Relaxed crystal structures

HoAlO3 (Pnma), relaxed in HSE06:
{"group": "Pnma", "cell": {"a": 5.321, "b": 7.34, "c": 5.141}, "sites": [["Ho", "4c", 0.0572, 0.25, 0.486], ["Al", "4a", 0, 0, 0], ["O", "4c", 0.4758, 0.25, 0.5886], ["O", "8d", 0.2046, 0.5466, 0.7041]]}

NaHoO2 (R-3m), relaxed in HSE06:
{"group": "R-3m", "cell": {"a": 3.379, "c": 16.548}, "sites": [["Na", "3a", 0, 0, 0], ["Ho", "3b", 0, 0, 0.5], ["O", "6c", 0, 0, 0.2367]]}

Ba3Ho4O9 (R3), relaxed in HSE06:
{"group": "R3", "cell": {"a": 6.058, "c": 25.251}, "sites": [["Ba", "3a", 0, 0, 0.082], ["Ba", "3a", 0, 0, 0.9179], ["Ba", "3a", 0, 0, 0.5063], ["Ho", "3a", 0, 0, 0.2175], ["Ho", "3a", 0, 0, 0.3424], ["Ho", "3a", 0, 0, 0.6558], ["Ho", "3a", 0, 0, 0.7808], ["O", "9b", 0.774, 0.6643, 0.1665], ["O", "9b", 0.2331, 0.3182, 0.2765], ["O", "9b", 0.0999, 0.3527, 0.3856]]}

Ba6Ho3AlO12 (R-3), relaxed in HSE06:
{"group": "R-3", "cell": {"a": 10.422, "c": 11.691}, "sites": [["Ba", "18f", 0.3667, 0.0096, 0.248], ["Ho", "6c", 0, 0, 0.2421], ["Ho", "3b", 0, 0, 0.5], ["Al", "3a", 0, 0, 0], ["O", "18f", 0.1604, 0.0206, 0.1041], ["O", "18f", 0.0094, 0.1673, 0.3746]]}

Ba6Ho3AlO12 (P2/c), relaxed in HSE06:
{"group": "P2/c", "cell": {"a": 7.174, "b": 10.428, "c": 11.678, "beta": 123.13}, "sites": [["Ba", "2e", 0, 0.3539, 0.25], ["Ba", "2f", 0.5, 0.138, 0.25], ["Ba", "4g", 0.5437, 0.8274, 0.4277], ["Ba", "4g", 0.0397, 0.3128, 0.9326], ["Al", "2a", 0, 0, 0], ["Ho", "2e", 0, -0.0007, 0.25], ["Ho", "2b", 0.5, 0.5, 0], ["Ho", "2f", 0.5, 0.5033, 0.25], ["O", "4g", 0.0153, 0.1492, 0.1132], ["O", "4g", 0.215, 0.9162, 0.1778], ["O", "4g", 0.7599, 0.935, 0.0292], ["O", "4g", 0.5489, 0.6612, 0.6384], ["O", "4g", 0.7211, 0.3941, 0.6955], ["O", "4g", 0.2384, 0.435, 0.5324]]}

Ba12Ho7AlO24 (P-1), relaxed in HSE06:
{"group": "P-1", "cell": {"a": 7.242, "b": 10.49, "c": 11.878, "alpha": 90.1, "beta": 123.18, "gamma": 89.87}, "sites": [["Ba", "2i", -0.0007, 0.3551, 0.2454], ["Ba", "2i", 0.4845, 0.1405, 0.2419], ["Ba", "2i", 0.5315, 0.8227, 0.4236], ["Ba", "2i", 0.4533, 0.8267, 0.0681], ["Ba", "2i", 0.0356, 0.3123, 0.9298], ["Ba", "2i", 0.9656, 0.3229, 0.5709], ["Al", "1a", 0, 0, 0], ["Ho", "1b", 0, 0, 0.5], ["Ho", "2i", -0.0014, -0.0001, 0.2409], ["Ho", "1e", 0.5, 0.5, 0], ["Ho", "1h", 0.5, 0.5, 0.5], ["Ho", "2i", 0.4978, 0.5008, 0.2488], ["O", "2i", 0.0207, 0.1489, 0.1108], ["O", "2i", 0.2115, 0.9144, 0.1744], ["O", "2i", 0.7611, 0.9375, 0.0254], ["O", "2i", 0.9823, 0.1605, 0.3682], ["O", "2i", 0.7674, 0.9095, 0.2984], ["O", "2i", 0.2517, 0.9306, 0.4578], ["O", "2i", 0.5508, 0.6601, 0.639], ["O", "2i", 0.7191, 0.3946, 0.6934], ["O", "2i", 0.2404, 0.4405, 0.5346], ["O", "2i", 0.4712, 0.6617, 0.8693], ["O", "2i", 0.2722, 0.4056, 0.8016], ["O", "2i", 0.7554, 0.4302, 0.9642]]}

LiHoO2 (P21/c), relaxed in HSE06:
{"group": "P2_1/c", "cell": {"a": 6.176, "b": 6.054, "c": 6.278, "beta": 119.93}, "sites": [["Li", "4e", 0.2964, 0.6596, 0.0741], ["Ho", "4e", 0.2309, 0.1318, -0.0249], ["O", "4e", 0.4503, 0.1067, 0.7641], ["O", "4e", -0.0143, 0.1764, 0.1459]]}

Ho2SiO5 (P21/c), relaxed in HSE06:
{"group": "P2_1/c", "cell": {"a": 9.032, "b": 6.793, "c": 6.666, "beta": 105.51}, "sites": [["Ho", "4e", 0.1283, 0.1391, 0.4479], ["Ho", "4e", 0.5292, 0.6243, 0.2316], ["Si", "4e", 0.2006, 0.5896, 0.477], ["O", "4e", 0.2088, 0.4289, 0.6659], ["O", "4e", 0.1278, 0.4478, 0.2796], ["O", "4e", 0.3851, 0.6362, 0.5127], ["O", "4e", 0.1041, 0.785, 0.4831], ["O", "4e", 0.3872, 0.3807, 0.0617]]}

Ba12Ho7AlO24 (R-3), relaxed in HSE06:
{"group": "R-3", "cell": {"a": 10.501, "c": 23.756}, "sites": [["Ba", "18f", 0.6448, 1.0006, 0.1227], ["Ba", "18f", 0.3644, 0.0104, 0.3736], ["Al", "3a", 0, 0, 0], ["Ho", "6c", 0, 0, 0.1192], ["Ho", "6c", 0, 0, 0.2466], ["Ho", "6c", 0, 0, 0.3731], ["Ho", "3b", 0, 0, 0.5], ["O", "18f", 0.8442, 0.9877, 0.0514], ["O", "18f", 0.9847, 0.8314, 0.185], ["O", "18f", 0.0147, 0.1689, 0.3084], ["O", "18f", 0.1771, 0.0353, 0.4385]]}

Ba12Ho7AlO24 (P2), relaxed in HSE06:
{"group": "P2", "cell": {"a": 7.267, "b": 10.636, "c": 11.967, "beta": 122.65}, "sites": [["Ba", "1a", 0, 0.35, 0], ["Ba", "1b", 0, 0.6594, 0.5], ["Ba", "1c", 0.5, 0.1658, 0], ["Ba", "1d", 0.5, 0.8681, 0.5], ["Ba", "2e", 0.5269, 0.8351, 0.1784], ["Ba", "2e", 0.4725, 0.1882, 0.3232], ["Ba", "2e", 0.033, 0.341, 0.6761], ["Ba", "2e", 0.9712, 0.6816, 0.8211], ["Al", "1a", 0, 0.9511, 0], ["Ho", "1b", 0, 0.0032, 0.5], ["Ho", "2e", 0.0048, 0.0213, 0.7594], ["Ho", "2e", 0.506, 0.5133, 0.7521], ["Ho", "1c", 0.5, 0.5111, 0], ["Ho", "1d", 0.5, 0.5175, 0.5], ["O", "2e", 0.0635, 0.1989, 0.8608], ["O", "2e", 0.1842, 0.8992, 0.9474], ["O", "2e", 0.7764, 0.9757, 0.8267], ["O", "2e", 0.9607, 0.8498, 0.6199], ["O", "2e", 0.7726, 0.1002, 0.5564], ["O", "2e", 0.2639, 0.0592, 0.7137], ["O", "2e", 0.5225, 0.6821, 0.3745], ["O", "2e", 0.7174, 0.4223, 0.4443], ["O", "2e", 0.2435, 0.4556, 0.2898], ["O", "2e", 0.4715, 0.3519, 0.1231], ["O", "2e", 0.2769, 0.6063, 0.0522], ["O", "2e", 0.7518, 0.5776, 0.213]]}
